Relaxed structures from a DFT study of the etch step *AuBr + *Br → AuBr2(g) (the Au is an adatom, and takes Br from the terrace) on Au(111) with 3.4 Br per nm² on its terrace

They can include metastable forms and reference structures, such as a clean host or a free molecule. Learned potentials proposed many of the starting structures, and made any amorphous part.

A slab (Au65Br5), relaxed in r2SCAN+rVV10 with the first 32 atoms held:
70
Lattice="11.5975 0 0 -5.7987 10.0437 0 0 0 25" pbc="T T F"
Au 0 1.674 6
Au 2.899 1.674 6
Au 5.799 1.674 6
Au 8.698 1.674 6
Au -1.45 4.185 6
Au 1.45 4.185 6
Au 4.349 4.185 6
Au 7.248 4.185 6
Au -2.899 6.696 6
Au 0 6.696 6
Au 2.899 6.696 6
Au 5.799 6.696 6
Au -4.349 9.207 6
Au -1.45 9.207 6
Au 1.45 9.207 6
Au 4.349 9.207 6
Au 1.45 0.837 8.367
Au 4.349 0.837 8.367
Au 7.248 0.837 8.367
Au 10.148 0.837 8.367
Au 0 3.348 8.367
Au 2.899 3.348 8.367
Au 5.799 3.348 8.367
Au 8.698 3.348 8.367
Au -1.45 5.859 8.367
Au 1.45 5.859 8.367
Au 4.349 5.859 8.367
Au 7.248 5.859 8.367
Au -2.899 8.37 8.367
Au 0 8.37 8.367
Au 2.899 8.37 8.367
Au 5.799 8.37 8.367
Au -0.001 0.019 10.701
Au 2.905 0.007 10.706
Au 8.694 0.004 10.738
Au -1.445 2.524 10.721
Au 4.354 2.488 10.69
Au -2.888 5.018 10.723
Au 2.886 4.995 10.673
Au 5.816 5.026 10.735
Au 1.427 7.541 10.675
Au 4.386 7.561 10.71
Au -0.003 10.038 10.723
Au 1.451 2.504 10.779
Au 7.263 2.508 10.765
Au 0.011 5.025 10.769
Au -1.458 7.524 10.755
Au 7.245 7.495 10.756
Au 2.893 6.726 12.889
Au 4.37 4.112 12.983
Au -4.354 9.209 13.048
Au 0.051 1.69 13.112
Au 2.83 1.691 13.125
Au 5.851 1.687 13.087
Au 8.658 1.734 13.105
Au -1.383 4.151 13.08
Au 7.206 4.206 13.116
Au -0.032 6.646 13.133
Au -2.935 6.744 13.136
Au 4.394 9.129 13.079
Au -1.479 9.151 13.076
Au 1.482 9.249 13.059
Au 5.819 6.691 13.215
Au 1.467 4.192 13.255
Au 3.135 5.229 15.097
Br 10.07 0.786 15.229
Br 4.346 0.916 15.241
Br -2.757 4.949 15.272
Br 0.945 7.86 15.325
Br 5.17 6.475 15.901

A slab (Au65Br5), relaxed in r2SCAN+rVV10 with the first 32 atoms held:
70
Lattice="11.5975 0 0 -5.7987 10.0437 0 0 0 25" pbc="T T F"
Au 0 1.674 6
Au 2.899 1.674 6
Au 5.799 1.674 6
Au 8.698 1.674 6
Au -1.45 4.185 6
Au 1.45 4.185 6
Au 4.349 4.185 6
Au 7.248 4.185 6
Au -2.899 6.696 6
Au 0 6.696 6
Au 2.899 6.696 6
Au 5.799 6.696 6
Au -4.349 9.207 6
Au -1.45 9.207 6
Au 1.45 9.207 6
Au 4.349 9.207 6
Au 1.45 0.837 8.367
Au 4.349 0.837 8.367
Au 7.248 0.837 8.367
Au 10.148 0.837 8.367
Au 0 3.348 8.367
Au 2.899 3.348 8.367
Au 5.799 3.348 8.367
Au 8.698 3.348 8.367
Au -1.45 5.859 8.367
Au 1.45 5.859 8.367
Au 4.349 5.859 8.367
Au 7.248 5.859 8.367
Au -2.899 8.37 8.367
Au 0 8.37 8.367
Au 2.899 8.37 8.367
Au 5.799 8.37 8.367
Au 0.018 0.011 10.715
Au 8.681 0.023 10.744
Au -1.453 2.521 10.7
Au 4.346 2.488 10.686
Au 7.25 2.511 10.745
Au -2.889 5.022 10.74
Au 2.866 5.018 10.674
Au 5.831 5.029 10.728
Au -1.446 7.528 10.725
Au 1.431 7.552 10.68
Au 4.371 7.554 10.69
Au -2.904 10.042 10.735
Au -0.004 10.04 10.737
Au 1.458 2.523 10.755
Au -0.004 5.017 10.784
Au 7.237 7.534 10.765
Au 4.324 4.146 12.928
Au 2.897 6.767 12.912
Au -1.387 9.25 13.039
Au 8.756 1.639 13.123
Au -0.021 1.708 13.106
Au 2.808 1.689 13.126
Au 5.876 1.7 13.073
Au -1.347 4.177 13.13
Au 7.129 4.257 13.104
Au -2.887 6.588 13.052
Au -0.007 6.669 13.122
Au 4.35 9.242 13.101
Au -4.468 9.301 13.112
Au 1.513 9.264 13.124
Au 5.776 6.77 13.164
Au 1.456 4.191 13.278
Au 3.163 5.226 15.092
Br -2.956 8.281 15.128
Br 8.567 3.488 15.231
Br 4.448 1.814 15.308
Br 0.927 7.903 15.358
Br 5.267 6.407 15.841

A slab (Au65Br5), relaxed in r2SCAN+rVV10 with the first 32 atoms held:
70
Lattice="11.5975 0 0 -5.7987 10.0437 0 0 0 25" pbc="T T F"
Au 0 1.674 6
Au 2.899 1.674 6
Au 5.799 1.674 6
Au 8.698 1.674 6
Au -1.45 4.185 6
Au 1.45 4.185 6
Au 4.349 4.185 6
Au 7.248 4.185 6
Au -2.899 6.696 6
Au 0 6.696 6
Au 2.899 6.696 6
Au 5.799 6.696 6
Au -4.349 9.207 6
Au -1.45 9.207 6
Au 1.45 9.207 6
Au 4.349 9.207 6
Au 1.45 0.837 8.367
Au 4.349 0.837 8.367
Au 7.248 0.837 8.367
Au 10.148 0.837 8.367
Au 0 3.348 8.367
Au 2.899 3.348 8.367
Au 5.799 3.348 8.367
Au 8.698 3.348 8.367
Au -1.45 5.859 8.367
Au 1.45 5.859 8.367
Au 4.349 5.859 8.367
Au 7.248 5.859 8.367
Au -2.899 8.37 8.367
Au 0 8.37 8.367
Au 2.899 8.37 8.367
Au 5.799 8.37 8.367
Au 8.685 0.012 10.74
Au 1.433 2.528 10.717
Au 4.347 2.504 10.681
Au 7.226 2.502 10.744
Au 10.151 2.504 10.74
Au 2.881 5.039 10.726
Au 5.832 5.013 10.685
Au 8.706 5.004 10.729
Au -4.33 7.544 10.734
Au -1.439 7.529 10.731
Au 1.437 7.54 10.734
Au 4.342 7.533 10.693
Au -2.905 10.016 10.695
Au 5.783 10.035 10.727
Au 5.8 0.008 10.774
Au 0 5.015 10.783
Au 2.855 1.607 12.953
Au 4.403 4.245 12.976
Au 4.394 9.185 13.039
Au 8.643 1.589 13.068
Au -0.06 1.715 13.077
Au -1.376 4.237 13.108
Au 7.186 4.196 13.13
Au -2.946 6.627 13.083
Au 2.92 6.633 13.084
Au 0.065 6.694 13.093
Au 5.791 6.682 13.067
Au -4.334 9.09 13.113
Au -1.497 9.248 13.125
Au 1.311 9.264 13.122
Au 1.489 4.156 13.186
Au 5.75 1.701 13.273
Au 4.028 2.683 15.121
Br 8.868 3.225 15.229
Br 2.798 8.398 15.198
Br 0.672 0.361 15.283
Br -1.432 7.415 15.27
Br 2.039 4.052 15.879

A slab (Au65Br5), relaxed in r2SCAN+rVV10 with the first 32 atoms held:
70
Lattice="11.5975 0 0 -5.7987 10.0437 0 0 0 22.5" pbc="T T F"
Au 0 1.674 6
Au 2.899 1.674 6
Au 5.799 1.674 6
Au 8.698 1.674 6
Au -1.45 4.185 6
Au 1.45 4.185 6
Au 4.349 4.185 6
Au 7.248 4.185 6
Au -2.899 6.696 6
Au 0 6.696 6
Au 2.899 6.696 6
Au 5.799 6.696 6
Au -4.349 9.207 6
Au -1.45 9.207 6
Au 1.45 9.207 6
Au 4.349 9.207 6
Au 1.45 0.837 8.367
Au 4.349 0.837 8.367
Au 7.248 0.837 8.367
Au 10.148 0.837 8.367
Au 0 3.348 8.367
Au 2.899 3.348 8.367
Au 5.799 3.348 8.367
Au 8.698 3.348 8.367
Au -1.45 5.859 8.367
Au 1.45 5.859 8.367
Au 4.349 5.859 8.367
Au 7.248 5.859 8.367
Au -2.899 8.37 8.367
Au 0 8.37 8.367
Au 2.899 8.37 8.367
Au 5.799 8.37 8.367
Au 0.018 0.015 10.713
Au 8.68 0.021 10.741
Au 4.347 2.486 10.685
Au 7.245 2.511 10.744
Au 10.14 2.522 10.698
Au -2.891 5.025 10.74
Au 2.866 5.019 10.67
Au 5.83 5.031 10.727
Au -1.448 7.528 10.724
Au 1.428 7.551 10.679
Au 4.373 7.557 10.688
Au -2.905 10.042 10.737
Au -0.005 10.04 10.737
Au 1.459 2.524 10.752
Au -0.004 5.014 10.783
Au 7.236 7.535 10.764
Au 4.324 4.148 12.927
Au 2.899 6.77 12.907
Au -1.386 9.248 13.039
Au 8.754 1.64 13.119
Au -0.021 1.71 13.103
Au 2.808 1.69 13.123
Au 5.874 1.701 13.077
Au -1.352 4.175 13.132
Au 7.132 4.252 13.101
Au -2.888 6.588 13.053
Au -0.008 6.669 13.119
Au 4.348 9.244 13.095
Au -4.469 9.303 13.113
Au 1.509 9.264 13.124
Au 5.78 6.772 13.163
Au 1.455 4.193 13.272
Au 3.16 5.23 15.088
Br -2.952 8.284 15.128
Br 8.564 3.495 15.236
Br 4.445 1.808 15.309
Br 0.934 7.901 15.359
Br 5.266 6.41 15.836

A slab (Au64Br3), relaxed in r2SCAN+rVV10 with the first 32 atoms held:
67
Lattice="11.5975 0 0 -5.7987 10.0437 0 0 0 22.5" pbc="T T F"
Au 0 1.674 6
Au 2.899 1.674 6
Au 5.799 1.674 6
Au 8.698 1.674 6
Au -1.45 4.185 6
Au 1.45 4.185 6
Au 4.349 4.185 6
Au 7.248 4.185 6
Au -2.899 6.696 6
Au 0 6.696 6
Au 2.899 6.696 6
Au 5.799 6.696 6
Au -4.349 9.207 6
Au -1.45 9.207 6
Au 1.45 9.207 6
Au 4.349 9.207 6
Au 1.45 0.837 8.367
Au 4.349 0.837 8.367
Au 7.248 0.837 8.367
Au 10.148 0.837 8.367
Au 0 3.348 8.367
Au 2.899 3.348 8.367
Au 5.799 3.348 8.367
Au 8.698 3.348 8.367
Au -1.45 5.859 8.367
Au 1.45 5.859 8.367
Au 4.349 5.859 8.367
Au 7.248 5.859 8.367
Au -2.899 8.37 8.367
Au 0 8.37 8.367
Au 2.899 8.37 8.367
Au 5.799 8.37 8.367
Au 5.79 0.003 10.732
Au 8.698 0.024 10.72
Au 1.451 2.515 10.71
Au 4.346 2.516 10.734
Au 7.248 2.516 10.743
Au 10.126 2.521 10.714
Au -0.023 5.014 10.712
Au 2.897 5.031 10.713
Au 5.795 5.013 10.731
Au 8.688 5.021 10.746
Au -4.353 7.543 10.721
Au -1.453 7.536 10.713
Au 1.453 7.539 10.691
Au 4.329 7.547 10.693
Au 5.795 10.037 10.723
Au -2.902 10.042 10.752
Au -2.901 6.619 13.039
Au 5.871 1.65 13.07
Au 8.724 1.558 13.109
Au -0.04 1.704 13.082
Au 2.795 1.683 13.065
Au -1.326 4.231 13.107
Au 1.453 4.224 13.112
Au 4.251 4.274 13.105
Au 7.067 4.279 13.099
Au 0.049 6.712 13.08
Au 2.876 6.721 13.144
Au 5.724 6.757 13.073
Au -1.341 9.236 13.075
Au 1.485 9.158 13.126
Au 4.308 9.177 13.144
Au -4.492 9.27 13.102
Br 4.379 2.379 15.225
Br 8.577 3.431 15.156
Br -2.882 8.363 15.154

A slab (Au64Br3), relaxed in r2SCAN+rVV10 with the first 32 atoms held:
67
Lattice="11.5975 0 0 -5.7987 10.0437 0 0 0 22.5" pbc="T T F"
Au 0 1.674 6
Au 2.899 1.674 6
Au 5.799 1.674 6
Au 8.698 1.674 6
Au -1.45 4.185 6
Au 1.45 4.185 6
Au 4.349 4.185 6
Au 7.248 4.185 6
Au -2.899 6.696 6
Au 0 6.696 6
Au 2.899 6.696 6
Au 5.799 6.696 6
Au -4.349 9.207 6
Au -1.45 9.207 6
Au 1.45 9.207 6
Au 4.349 9.207 6
Au 1.45 0.837 8.367
Au 4.349 0.837 8.367
Au 7.248 0.837 8.367
Au 10.148 0.837 8.367
Au 0 3.348 8.367
Au 2.899 3.348 8.367
Au 5.799 3.348 8.367
Au 8.698 3.348 8.367
Au -1.45 5.859 8.367
Au 1.45 5.859 8.367
Au 4.349 5.859 8.367
Au 7.248 5.859 8.367
Au -2.899 8.37 8.367
Au 0 8.37 8.367
Au 2.899 8.37 8.367
Au 5.799 8.37 8.367
Au -0.007 0.011 10.717
Au 2.904 0.009 10.724
Au 8.689 0.001 10.71
Au 4.341 2.51 10.719
Au 7.253 2.523 10.728
Au 10.14 2.513 10.738
Au 0 5.019 10.732
Au 2.894 5.023 10.712
Au 5.799 5.023 10.749
Au 8.692 5.026 10.744
Au -1.472 7.529 10.718
Au 1.44 7.541 10.69
Au 4.364 7.526 10.715
Au 7.245 7.516 10.717
Au -0.005 10.028 10.695
Au 1.447 2.518 10.752
Au 4.406 4.228 13.038
Au 2.914 1.539 13.099
Au 0.033 1.595 13.075
Au 5.778 1.596 13.078
Au 8.654 1.563 13.108
Au 7.254 3.999 13.101
Au -1.479 4.271 13.075
Au 1.364 4.273 13.079
Au 2.847 6.74 13.077
Au -2.813 6.79 13.102
Au 0.02 6.761 13.125
Au 5.675 6.795 13.111
Au -4.36 9.174 13.075
Au -1.41 9.201 13.142
Au 1.431 9.187 13.148
Au 4.302 9.21 13.108
Br 7.21 5.766 15.147
Br -1.301 2.637 15.237
Br 2.908 3.388 15.164

A slab (Au64Br3), relaxed in r2SCAN+rVV10 with the first 32 atoms held:
67
Lattice="11.5975 0 0 -5.7987 10.0437 0 0 0 22.5" pbc="T T F"
Au 0 1.674 6
Au 2.899 1.674 6
Au 5.799 1.674 6
Au 8.698 1.674 6
Au -1.45 4.185 6
Au 1.45 4.185 6
Au 4.349 4.185 6
Au 7.248 4.185 6
Au -2.899 6.696 6
Au 0 6.696 6
Au 2.899 6.696 6
Au 5.799 6.696 6
Au -4.349 9.207 6
Au -1.45 9.207 6
Au 1.45 9.207 6
Au 4.349 9.207 6
Au 1.45 0.837 8.367
Au 4.349 0.837 8.367
Au 7.248 0.837 8.367
Au 10.148 0.837 8.367
Au 0 3.348 8.367
Au 2.899 3.348 8.367
Au 5.799 3.348 8.367
Au 8.698 3.348 8.367
Au -1.45 5.859 8.367
Au 1.45 5.859 8.367
Au 4.349 5.859 8.367
Au 7.248 5.859 8.367
Au -2.899 8.37 8.367
Au 0 8.37 8.367
Au 2.899 8.37 8.367
Au 5.799 8.37 8.367
Au 2.893 0.008 10.718
Au 5.811 0.021 10.718
Au 11.593 0 10.711
Au -1.434 2.52 10.74
Au 1.45 2.504 10.718
Au 7.248 2.516 10.719
Au -0.017 5.032 10.713
Au 2.919 5.027 10.718
Au 5.799 5.021 10.718
Au 8.688 5.018 10.741
Au -4.332 7.545 10.742
Au -1.453 7.515 10.714
Au 1.427 7.523 10.72
Au 4.34 7.539 10.691
Au 2.898 10.036 10.692
Au 4.354 2.519 10.763
Au 1.431 4.209 13.038
Au 7.312 4.223 13.05
Au -1.438 9.184 13.03
Au 5.856 1.528 13.115
Au 8.698 1.616 13.081
Au -0.049 1.656 13.104
Au 2.997 1.734 13.065
Au -1.425 4.078 13.107
Au 4.248 4.309 13.119
Au 0.09 6.748 13.109
Au 2.902 6.75 13.137
Au 5.742 6.728 13.076
Au -2.99 6.773 13.109
Au -4.396 9.182 13.099
Au 1.496 9.184 13.137
Au 4.324 9.198 13.104
Br 5.835 3.365 15.179
Br -1.519 5.848 15.212
Br 1.658 0.945 15.254

A slab (Au65Br5), relaxed in r2SCAN+rVV10 with the first 32 atoms held:
70
Lattice="11.5975 0 0 -5.7987 10.0437 0 0 0 22.5" pbc="T T F"
Au 0 1.674 6
Au 2.899 1.674 6
Au 5.799 1.674 6
Au 8.698 1.674 6
Au -1.45 4.185 6
Au 1.45 4.185 6
Au 4.349 4.185 6
Au 7.248 4.185 6
Au -2.899 6.696 6
Au 0 6.696 6
Au 2.899 6.696 6
Au 5.799 6.696 6
Au -4.349 9.207 6
Au -1.45 9.207 6
Au 1.45 9.207 6
Au 4.349 9.207 6
Au 1.45 0.837 8.367
Au 4.349 0.837 8.367
Au 7.248 0.837 8.367
Au 10.148 0.837 8.367
Au 0 3.348 8.367
Au 2.899 3.348 8.367
Au 5.799 3.348 8.367
Au 8.698 3.348 8.367
Au -1.45 5.859 8.367
Au 1.45 5.859 8.367
Au 4.349 5.859 8.367
Au 7.248 5.859 8.367
Au -2.899 8.37 8.367
Au 0 8.37 8.367
Au 2.899 8.37 8.367
Au 5.799 8.37 8.367
Au 2.907 0 10.714
Au 5.795 0.003 10.719
Au 8.699 0 10.73
Au 11.587 0.007 10.706
Au -1.451 2.515 10.744
Au 1.43 2.495 10.708
Au 4.351 2.52 10.71
Au 7.253 2.501 10.747
Au -0.003 5.028 10.703
Au 2.908 5.043 10.699
Au 5.796 5.026 10.719
Au 8.689 5.027 10.745
Au -1.452 7.536 10.735
Au 1.444 7.537 10.739
Au 7.251 7.52 10.727
Au 4.355 7.552 10.732
Au 0.119 1.697 13.118
Au 2.897 1.693 13.12
Au 5.712 1.73 13.09
Au 8.574 1.735 13.093
Au -1.42 4.101 13.052
Au 1.472 4.179 13.054
Au 4.303 4.165 13.093
Au 7.226 4.237 13.089
Au 0.094 6.74 13.055
Au 2.937 6.662 13.093
Au 5.808 6.712 13.123
Au -2.991 6.775 13.109
Au -4.366 9.238 13.094
Au -1.539 9.229 13.081
Au 1.52 9.222 13.058
Au 4.393 9.153 13.091
Br 10.025 0.944 15.21
Br -1.317 5.845 15.157
Br 0.07 9.837 15.247
Au 4.97 5.409 15.577
Br 6.933 4.006 15.783
Br 2.989 6.787 15.811

A slab (Au65Br5), relaxed in r2SCAN+rVV10 with the first 32 atoms held:
70
Lattice="11.5975 0 0 -5.7987 10.0437 0 0 0 22.5" pbc="T T F"
Au 0 1.674 6
Au 2.899 1.674 6
Au 5.799 1.674 6
Au 8.698 1.674 6
Au -1.45 4.185 6
Au 1.45 4.185 6
Au 4.349 4.185 6
Au 7.248 4.185 6
Au -2.899 6.696 6
Au 0 6.696 6
Au 2.899 6.696 6
Au 5.799 6.696 6
Au -4.349 9.207 6
Au -1.45 9.207 6
Au 1.45 9.207 6
Au 4.349 9.207 6
Au 1.45 0.837 8.367
Au 4.349 0.837 8.367
Au 7.248 0.837 8.367
Au 10.148 0.837 8.367
Au 0 3.348 8.367
Au 2.899 3.348 8.367
Au 5.799 3.348 8.367
Au 8.698 3.348 8.367
Au -1.45 5.859 8.367
Au 1.45 5.859 8.367
Au 4.349 5.859 8.367
Au 7.248 5.859 8.367
Au -2.899 8.37 8.367
Au 0 8.37 8.367
Au 2.899 8.37 8.367
Au 5.799 8.37 8.367
Au 2.898 0.005 10.725
Au 5.798 0.008 10.698
Au 11.593 0.002 10.729
Au -1.442 2.499 10.705
Au 1.46 2.504 10.745
Au 4.349 2.51 10.748
Au 7.233 2.519 10.736
Au 0.001 5.032 10.707
Au 2.9 5.021 10.722
Au 5.8 5.022 10.749
Au 8.691 5.018 10.697
Au -1.46 7.538 10.748
Au 1.44 7.526 10.707
Au 4.361 7.526 10.746
Au 7.242 7.53 10.725
Au 2.913 10.041 10.705
Au -4.3 9.178 13.029
Au -0.06 1.738 13.119
Au 2.795 1.738 13.101
Au 5.889 1.683 13.11
Au 8.716 1.663 13.117
Au 7.287 4.103 13.109
Au -1.457 4.165 13.064
Au 1.412 4.191 13.101
Au 4.356 4.181 13.08
Au -2.816 6.679 13.059
Au 0.044 6.67 13.091
Au 2.874 6.725 13.101
Au 5.689 6.755 13.103
Au -1.395 9.141 13.059
Au 1.462 9.223 13.063
Au 4.261 9.227 13.119
Br 4.258 0.688 15.193
Br 7.327 6.018 15.194
Br -5.636 9.95 15.253
Au 1.973 5.556 15.574
Br 4.057 4.356 15.77
Br -0.113 6.766 15.815

A slab (Au65Br5), relaxed in r2SCAN+rVV10 with the first 32 atoms held:
70
Lattice="11.5975 0 0 -5.7987 10.0437 0 0 0 22.5" pbc="T T F"
Au 0 1.674 6
Au 2.899 1.674 6
Au 5.799 1.674 6
Au 8.698 1.674 6
Au -1.45 4.185 6
Au 1.45 4.185 6
Au 4.349 4.185 6
Au 7.248 4.185 6
Au -2.899 6.696 6
Au 0 6.696 6
Au 2.899 6.696 6
Au 5.799 6.696 6
Au -4.349 9.207 6
Au -1.45 9.207 6
Au 1.45 9.207 6
Au 4.349 9.207 6
Au 1.45 0.837 8.367
Au 4.349 0.837 8.367
Au 7.248 0.837 8.367
Au 10.148 0.837 8.367
Au 0 3.348 8.367
Au 2.899 3.348 8.367
Au 5.799 3.348 8.367
Au 8.698 3.348 8.367
Au -1.45 5.859 8.367
Au 1.45 5.859 8.367
Au 4.349 5.859 8.367
Au 7.248 5.859 8.367
Au -2.899 8.37 8.367
Au 0 8.37 8.367
Au 2.899 8.37 8.367
Au 5.799 8.37 8.367
Au 5.79 0.001 10.706
Au 1.426 2.508 10.711
Au 4.353 2.517 10.71
Au 7.255 2.495 10.744
Au 10.137 2.499 10.711
Au 0.001 5.018 10.683
Au 2.901 5.03 10.711
Au 5.798 5.011 10.715
Au 8.678 5.041 10.745
Au -1.467 7.54 10.723
Au 1.453 7.533 10.724
Au 4.351 7.542 10.734
Au 7.239 7.528 10.736
Au -5.795 10.042 10.748
Au -2.903 10.04 10.727
Au 2.894 10.038 10.733
Au 1.463 9.155 13.049
Au 2.888 1.709 13.091
Au 5.72 1.719 13.087
Au 8.614 1.723 13.072
Au 0.069 1.768 13.104
Au -1.424 4.187 13.061
Au 1.432 4.198 13.113
Au 4.29 4.156 13.107
Au 7.242 4.196 13.097
Au -2.858 6.636 13.138
Au -0.016 6.646 13.068
Au 2.849 6.631 13.109
Au 5.799 6.65 13.056
Au 4.336 9.079 13.085
Au -1.491 9.188 13.058
Au -4.4 9.285 13.088
Br 10.061 0.807 15.172
Br 0.091 9.926 15.249
Br -3.775 7.995 15.317
Au 5.107 5.412 15.56
Br 7.053 3.978 15.786
Br 3.141 6.808 15.806
